Relaxed crystal structures

Ho2NiSn6 (Cmmm), relaxed in r2SCAN:
{"group": "Cmmm", "cell": {"a": 4.309, "b": 22.816, "c": 4.381}, "sites": [["Ho", "4i", 0, 0.1758, 0], ["Ni", "2c", 0.5, 0, 0.5], ["Sn", "4i", 0, 0.4316, 0], ["Sn", "4j", 0, 0.0693, 0.5], ["Sn", "4j", 0, 0.2936, 0.5]]}

HoNi2Ge2 (I4/mmm), relaxed in r2SCAN:
{"group": "I4/mmm", "cell": {"a": 4.033, "c": 9.666}, "sites": [["Ho", "2a", 0, 0, 0], ["Ni", "4d", 0, 0.5, 0.25], ["Ge", "4e", 0, 0, 0.3708]]}

HoNi2Si2 (I4/mmm), relaxed in r2SCAN:
{"group": "I4/mmm", "cell": {"a": 3.927, "c": 9.463}, "sites": [["Ho", "2a", 0, 0, 0], ["Ni", "4d", 0, 0.5, 0.25], ["Si", "4e", 0, 0, 0.3732]]}

Ho2NiPt7 (P4/mmm), relaxed in r2SCAN:
{"group": "P4/mmm", "cell": {"a": 4.051, "c": 19.798}, "sites": [["Ni", "1a", 0, 0, 0], ["Ni", "1c", 0.5, 0.5, 0], ["Pt", "4i", 0, 0.5, 0.0816], ["Ho", "2g", 0, 0, 0.1885], ["Pt", "2h", 0.5, 0.5, 0.1881], ["Pt", "4i", 0, 0.5, 0.2923], ["Ho", "2g", 0, 0, 0.3961], ["Pt", "2h", 0.5, 0.5, 0.3957], ["Pt", "2e", 0, 0.5, 0.5]]}

Ho2NiPt6 (R-3m), relaxed in r2SCAN:
{"group": "R-3m", "cell": {"a": 5.468, "c": 18.162}, "sites": [["Ni", "3a", 0, 0, 0], ["Ho", "6c", 0, 0, 0.2894], ["Pt", "18h", 0.1663, 0.8337, 0.1038]]}

Ho2NiPt7 (I4/mmm), relaxed in r2SCAN:
{"group": "I4/mmm", "cell": {"a": 4.056, "c": 39.484}, "sites": [["Pt", "4c", 0, 0.5, 0], ["Ho", "4e", 0, 0, 0.0519], ["Pt", "4e", 0, 0, 0.4478], ["Pt", "8g", 0, 0.5, 0.1041], ["Ho", "4e", 0, 0, 0.1557], ["Pt", "4e", 0, 0, 0.3434], ["Pt", "8g", 0, 0.5, 0.2092], ["Ni", "4e", 0, 0, 0.2507]]}

Ho2NiPt7 (Pmm2), relaxed in r2SCAN:
{"group": "Pmm2", "cell": {"a": 4.045, "b": 4.024, "c": 20.039}, "sites": [["Ni", "1a", 0, 0, 0], ["Pt", "1d", 0.5, 0.5, 0.001], ["Ni", "1c", 0.5, 0, 0.0844], ["Pt", "1b", 0, 0.5, 0.0877], ["Ho", "1a", 0, 0, 0.1884], ["Pt", "1d", 0.5, 0.5, 0.1861], ["Pt", "1b", 0, 0.5, 0.2899], ["Pt", "1c", 0.5, 0, 0.2906], ["Ho", "1a", 0, 0, 0.3938], ["Pt", "1d", 0.5, 0.5, 0.3931], ["Pt", "1b", 0, 0.5, 0.4965], ["Pt", "1c", 0.5, 0, 0.4966], ["Ho", "1a", 0, 0, 0.5991], ["Pt", "1d", 0.5, 0.5, 0.5997], ["Pt", "1b", 0, 0.5, 0.7022], ["Pt", "1c", 0.5, 0, 0.7022], ["Ho", "1a", 0, 0, 0.8051], ["Pt", "1d", 0.5, 0.5, 0.8054], ["Pt", "1b", 0, 0.5, 0.9091], ["Pt", "1c", 0.5, 0, 0.908]]}

Ho2NiPt7 (Pm), relaxed in r2SCAN:
{"group": "Pm", "cell": {"a": 6.317, "b": 4.108, "c": 6.451, "beta": 92.01}, "sites": [["Ho", "1a", 0, 0, 0], ["Ho", "1b", 0.4945, 0.5, 0.4852], ["Ni", "1a", 0.1595, 0, 0.4278], ["Pt", "1a", 0.8016, 0, 0.5887], ["Pt", "1a", 0.5918, 0, 0.186], ["Pt", "1a", 0.3996, 0, 0.7873], ["Pt", "1b", 0.6877, 0.5, 0.8969], ["Pt", "1b", 0.3088, 0.5, 0.0799], ["Pt", "1b", 0.0952, 0.5, 0.686], ["Pt", "1b", 0.9235, 0.5, 0.301]]}

HoPt4 (I4/m), relaxed in r2SCAN:
{"group": "I4/m", "cell": {"a": 6.392, "c": 4.151}, "sites": [["Ho", "2a", 0, 0, 0], ["Pt", "8h", 0.1938, 0.4083, 0]]}
